Relaxed structures: P63/mmc Dy(0001) on Fm-3m TiC(100)

5 cells of Dy(0001) on 6 of TiC(100), with [1-100] along [011]; the film is strained by +1.4% and −2.4% in the plane and +0.5% along its normal. The learned potential PET-MAD placed the film on the substrate, for up to three pairs of terminations. DFT then relaxed up to 6 Å on each side of the interface, with the rest of the substrate held and the rest of the film rigid, and the same atoms of each slab alone.

The interface (C36Dy25Ti36), relaxed in r2SCAN+rVV10:
97
Lattice="-6.1178 0 0 -3.0589 -9.1767 0 0 0 38.4" pbc="T T F"
C -6.119 -6.118 6.862
C -3.06 -6.118 6.862
C -6.119 -3.059 6.862
C -3.06 -3.059 6.862
C -3.06 0 6.862
C -0.001 0 6.862
Ti -7.649 -7.647 6.963
Ti -4.59 -7.647 6.963
Ti -4.59 -4.588 6.963
Ti -1.531 -4.588 6.963
Ti -4.59 -1.529 6.963
Ti -1.531 -1.529 6.963
C -7.649 -7.648 9.036
C -4.59 -7.648 9.036
C -4.59 -4.589 9.036
C -1.531 -4.589 9.036
C -4.59 -1.53 9.036
C -1.531 -1.53 9.036
Ti -6.119 -9.175 9.052
Ti -3.06 -9.175 9.052
Ti -6.119 -6.116 9.052
Ti -3.06 -6.116 9.052
Ti -6.119 -3.057 9.052
Ti -3.06 -3.057 9.052
Ti -7.648 -7.645 11.197
Ti -4.589 -7.645 11.197
C -6.118 -6.119 11.189
C -3.059 -6.119 11.189
Ti -4.589 -4.586 11.197
Ti -1.531 -4.586 11.197
C -6.118 -3.06 11.189
C -3.059 -3.06 11.189
Ti -4.589 -1.527 11.197
Ti -1.53 -1.527 11.197
C -3.059 -0.001 11.189
C 0 -0.001 11.189
Ti -9.173 -9.173 13.344
Ti -6.122 -9.173 13.345
Ti -6.114 -6.12 13.344
Ti -3.063 -6.12 13.343
Ti -6.111 -3.058 13.338
Ti -3.067 -3.058 13.337
C -7.647 -7.651 13.367
C -4.589 -7.642 13.367
C -4.59 -4.584 13.36
C -1.53 -4.589 13.372
C -4.589 -1.532 13.361
C -1.53 -1.526 13.372
Ti -4.589 -7.656 15.487
Ti -7.647 -7.637 15.488
C -6.125 -6.116 15.538
C -3.053 -6.114 15.54
Ti -4.59 -4.595 15.484
Ti -1.53 -4.585 15.461
C -6.131 -3.059 15.539
C -3.049 -3.058 15.54
Ti -4.59 -1.52 15.485
Ti -1.53 -1.532 15.463
C -3.053 -0.002 15.54
C -0.007 0 15.538
Ti -9.166 -9.175 17.581
Ti -6.108 -6.117 17.581
Ti -3.07 -6.112 17.581
Ti -6.096 -3.058 17.576
Ti -3.088 -3.059 17.571
Ti -3.069 -0.005 17.583
C -4.59 -4.583 17.717
C -4.588 -1.532 17.719
C -7.646 -7.657 17.793
C -4.588 -7.635 17.79
C -7.643 -4.594 17.947
C -1.525 -1.522 17.942
Dy -4.634 -8.392 20.145
Dy -7.695 -6.87 20.143
Dy -4.653 -4.803 20.11
Dy -1.587 -3.036 20.139
Dy -4.66 -1.294 20.112
Dy -8.685 -8.527 23.012
Dy -5.631 -6.649 23.004
Dy -2.569 -4.857 23.02
Dy -5.623 -2.999 23.013
Dy -2.568 -1.156 23.015
Dy -4.624 -8.517 25.777
Dy -7.683 -6.682 25.777
Dy -4.624 -4.847 25.777
Dy -1.565 -3.011 25.777
Dy -4.624 -1.176 25.777
Dy -8.658 -8.52 28.652
Dy -5.599 -6.685 28.652
Dy -2.54 -4.849 28.652
Dy -5.599 -3.014 28.652
Dy -2.54 -1.179 28.652
Dy -4.631 -8.531 31.405
Dy -7.69 -6.696 31.405
Dy -4.631 -4.86 31.405
Dy -1.572 -3.025 31.405
Dy -4.631 -1.19 31.405

The strained slab of P63/mmc Dy(0001) alone (Dy25), relaxed in r2SCAN+rVV10:
25
Lattice="-6.1178 0 0 -3.0589 -9.1767 0 0 0 25.6" pbc="T T F"
Dy -4.655 -8.5 7.242
Dy -7.713 -6.664 7.242
Dy -4.655 -4.829 7.242
Dy -1.596 -2.994 7.242
Dy -4.655 -1.158 7.242
Dy -8.668 -8.496 9.973
Dy -5.609 -6.661 9.973
Dy -2.55 -4.825 9.973
Dy -5.609 -2.99 9.973
Dy -2.55 -1.155 9.973
Dy -4.633 -8.498 12.8
Dy -7.692 -6.663 12.8
Dy -4.633 -4.828 12.8
Dy -1.574 -2.992 12.8
Dy -4.633 -1.157 12.8
Dy -8.667 -8.501 15.675
Dy -5.608 -6.666 15.675
Dy -2.549 -4.831 15.675
Dy -5.608 -2.995 15.675
Dy -2.549 -1.16 15.675
Dy -4.64 -8.512 18.428
Dy -7.699 -6.677 18.428
Dy -4.64 -4.842 18.428
Dy -1.581 -3.006 18.428
Dy -4.64 -1.171 18.428
